Relaxed surfaces of ZrPt8 (I4/mmm)

Miller indices refer to the conventional cell with roughly a = 8.5 Å, c = 4.0 Å. A slab's termination, or an adsorbate's site, needn't be the most stable one. Unless it was free, the lattice is the bulk crystal's, which may come from another functional.

A (301) slab with Pt18 beyond the crystal's formula (Pt42Zr3), relaxed in r2SCAN:
45
Lattice="8.4436 0 0 4.2218 7.2987 0 0 0 24.2082" pbc="T T F"
Pt 2.825 1.629 7.528
Pt 5.618 1.629 7.528
Pt 8.444 1.633 7.499
Pt 4.222 4.075 7.519
Pt 5.631 6.511 7.486
Pt 11.256 6.511 7.486
Pt 7.034 4.069 7.608
Pt 9.853 4.069 7.608
Pt 8.444 6.531 7.573
Zr 4.222 7.297 9.709
Pt 4.222 2.452 9.831
Pt 2.841 4.89 9.827
Pt 5.603 4.89 9.827
Pt 2.795 -0.001 9.865
Pt 5.649 -0.001 9.865
Pt 1.406 2.413 9.852
Pt 7.038 2.413 9.852
Pt 8.444 4.883 9.879
Pt 1.383 0.813 12.084
Pt 4.222 0.794 12.126
Pt 7.06 0.813 12.084
Pt 2.8 3.238 12.104
Pt 5.644 3.238 12.104
Zr 8.444 3.238 12.104
Pt 4.222 5.682 12.082
Pt 7.06 5.663 12.124
Pt 9.827 5.663 12.124
Pt 8.444 1.593 14.329
Pt 5.649 6.476 14.343
Pt 11.239 6.476 14.343
Pt 2.841 1.586 14.382
Pt 5.603 1.586 14.382
Pt 4.222 4.023 14.377
Pt 7.038 4.063 14.356
Pt 9.849 4.063 14.356
Zr 8.444 6.477 14.5
Pt 1.409 2.407 16.601
Pt 7.034 2.407 16.601
Pt 4.222 7.244 16.635
Pt 4.222 2.401 16.689
Pt 2.825 4.846 16.68
Pt 5.618 4.846 16.68
Pt 8.444 4.842 16.709
Pt 7.035 7.263 16.722
Pt 9.853 7.263 16.722

A (301) slab with Pt18 beyond the crystal's formula (Pt82Zr8), relaxed in r2SCAN:
90
Lattice="8.4318 0 0 -0.0236 14.6179 0 0 0 24.2082" pbc="T T F"
Pt 1.405 0.801 7.496
Pt 7.014 0.775 7.483
Pt 8.423 3.213 7.518
Zr 1.398 5.694 7.519
Pt 4.205 5.706 7.452
Pt 7.039 5.698 7.505
Pt 5.612 8.144 7.485
Pt 2.825 8.177 7.468
Pt 4.215 10.617 7.534
Pt 0.003 13 7.488
Pt 2.779 12.986 7.536
Pt 5.611 13.004 7.516
Pt 4.242 0.766 7.609
Pt 2.815 3.202 7.603
Pt 5.648 3.271 7.58
Pt 8.399 8.175 7.599
Pt 1.419 10.583 7.582
Pt 6.989 10.615 7.606
Zr 4.207 7.318 9.693
Zr 8.405 14.608 9.715
Pt 1.384 2.416 9.841
Pt 0.006 4.875 9.766
Pt 2.808 4.904 9.757
Pt 1.421 7.304 9.759
Pt 6.993 7.305 9.832
Pt 7.012 12.214 9.847
Pt 5.629 14.599 9.848
Pt 4.236 2.433 9.878
Pt 7.027 2.409 9.86
Pt 5.6 4.881 9.85
Pt 2.802 9.74 9.869
Pt 5.59 9.738 9.854
Pt -0.001 9.772 9.886
Pt 1.375 12.197 9.879
Pt 4.213 12.194 9.852
Pt 2.77 14.605 9.857
Pt 2.797 6.493 12.044
Pt 0.013 1.608 12.077
Zr 2.803 1.621 12.104
Pt 5.592 1.635 12.132
Pt 4.206 4.03 12.122
Pt 1.402 4.055 12.073
Pt 7.006 4.052 12.125
Pt 5.597 6.513 12.062
Pt 8.415 6.507 12.072
Pt 1.371 8.949 12.134
Pt 4.21 8.911 12.074
Zr 7.007 8.93 12.104
Pt -0.016 11.347 12.147
Pt 5.598 11.353 12.136
Pt 1.375 13.83 12.086
Pt 4.179 13.805 12.135
Pt 7.008 13.808 12.083
Pt 2.785 11.367 12.165
Pt 1.369 0.809 14.331
Pt 7.01 0.833 14.348
Pt 4.206 5.663 14.329
Pt 2.78 8.12 14.339
Pt 5.583 8.088 14.322
Pt 4.221 0.827 14.367
Pt 2.812 3.255 14.351
Pt 8.384 3.261 14.361
Pt 7.001 5.646 14.362
Pt 1.368 5.666 14.357
Pt -0.009 8.122 14.354
Pt 4.161 10.556 14.449
Pt 7.021 10.556 14.376
Pt -0.018 12.979 14.358
Pt 5.575 12.985 14.443
Zr 5.609 3.252 14.493
Zr 1.375 10.542 14.515
Pt 2.774 12.956 14.452
Pt 2.79 0.04 16.606
Pt 1.363 2.476 16.6
Pt 7.025 7.245 16.603
Pt 4.163 7.277 16.626
Pt 5.615 9.686 16.609
Pt 8.366 14.589 16.628
Pt 5.614 0.03 16.69
Pt 4.2 2.442 16.712
Pt 7.023 2.467 16.726
Pt 2.803 4.874 16.672
Pt 5.578 4.861 16.721
Pt 8.403 4.856 16.693
Pt 1.367 7.243 16.674
Pt 2.757 9.684 16.74
Pt 8.402 9.716 16.723
Zr 4.183 12.166 16.689
Pt 6.974 12.162 16.703
Pt 1.377 12.154 16.757
